Relaxed surfaces of Zr2MoIn (Fm-3m)

Miller indices refer to the conventional cell with roughly a = 6.9 Å. A slab's termination, or an adsorbate's site, needn't be the most stable one. Unless it was free, the lattice is the bulk crystal's, which may come from another functional.

A (110) slab with In4Zr4 beyond the crystal's formula (In8Mo4Zr12), relaxed in r2SCAN:
24
Lattice="4.8626 0 0 0 6.8768 0 0 0 27.1565" pbc="T T F"
In 0 3.438 7.024
In 0 0 7.218
Zr 2.431 1.834 7.622
Zr 2.431 5.042 7.622
Zr 0 1.781 9.897
Mo 2.431 3.438 9.896
Zr 0 5.096 9.897
In 2.431 0 10.027
Mo 0 0 12.323
Zr 2.431 1.724 12.386
In 0 3.438 12.369
Zr 2.431 5.152 12.386
In 2.431 0 14.787
Zr 0 1.714 14.77
Mo 2.431 3.438 14.833
Zr 0 5.163 14.77
In 0 3.438 17.129
Mo 0 0 17.261
Zr 2.431 1.658 17.259
Zr 2.431 5.219 17.259
Zr 0 1.604 19.535
Zr 0 5.273 19.535
In 2.431 3.438 19.939
In 2.431 0 20.132

A (110) slab with In4Zr4 beyond the crystal's formula (In12Mo8Zr20), relaxed in r2SCAN:
40
Lattice="6.8768 0 0 0 9.7252 0 0 0 24.7252" pbc="T T F"
In 0 4.863 6.995
In 3.438 0 7.291
In 3.438 4.863 7.383
Zr 1.671 2.367 7.58
Zr 5.206 2.367 7.58
Zr 1.671 7.358 7.58
Zr 5.206 7.358 7.58
Mo 0 0 7.748
Zr 1.726 0 9.905
Zr 5.151 0 9.905
Mo 3.438 2.476 9.873
Zr 1.72 4.863 9.914
Zr 5.157 4.863 9.914
Mo 3.438 7.249 9.873
In 0 2.413 10.043
In 0 7.313 10.043
Mo 0 0 12.363
In 3.438 0 12.363
Zr 1.755 2.426 12.363
Zr 5.122 2.426 12.363
Mo 0 4.863 12.363
In 3.438 4.863 12.363
Zr 1.755 7.299 12.363
Zr 5.122 7.299 12.363
In 0 2.413 14.682
In 0 7.313 14.682
Zr 1.726 0 14.82
Zr 5.151 0 14.82
Zr 1.72 4.863 14.811
Zr 5.157 4.863 14.811
Mo 3.438 2.476 14.852
Mo 3.438 7.249 14.852
Mo 0 0 16.977
Zr 1.671 2.367 17.145
Zr 5.206 2.367 17.145
Zr 1.671 7.358 17.145
Zr 5.206 7.358 17.145
In 3.438 4.863 17.342
In 3.438 0 17.434
In 0 4.863 17.73

A (110) slab with In4Zr4 beyond the crystal's formula (In12Mo8Zr20), relaxed in r2SCAN:
40
Lattice="4.8626 0 0 0 13.7535 0 0 0 24.7252" pbc="T T F"
In 0 6.877 7.122
In 0 3.33 7.309
In 0 10.424 7.309
Zr 2.431 1.585 7.558
Zr 2.431 5.074 7.569
Zr 2.431 8.679 7.569
Zr 2.431 12.169 7.558
Mo 0 0 7.723
Zr 0 1.716 9.909
Mo 2.431 3.48 9.872
Zr 0 5.121 9.916
Zr 0 8.632 9.916
Mo 2.431 10.274 9.872
Zr 0 12.037 9.909
In 2.431 6.877 9.996
In 2.431 0 10.053
Zr 2.431 5.134 12.342
Mo 0 6.877 12.315
Zr 2.431 8.619 12.342
Mo 0 0 12.41
Zr 2.431 1.743 12.383
In 0 3.438 12.363
In 0 10.315 12.363
Zr 2.431 12.011 12.383
In 2.431 0 14.729
In 2.431 6.877 14.672
Zr 0 1.756 14.809
Zr 0 5.161 14.816
Zr 0 8.593 14.816
Zr 0 11.998 14.809
Mo 2.431 3.397 14.854
Mo 2.431 10.357 14.854
Mo 0 6.877 17.002
Zr 2.431 1.803 17.157
Zr 2.431 5.292 17.168
Zr 2.431 8.461 17.168
Zr 2.431 11.951 17.157
In 0 3.547 17.416
In 0 10.206 17.416
In 0 0 17.603
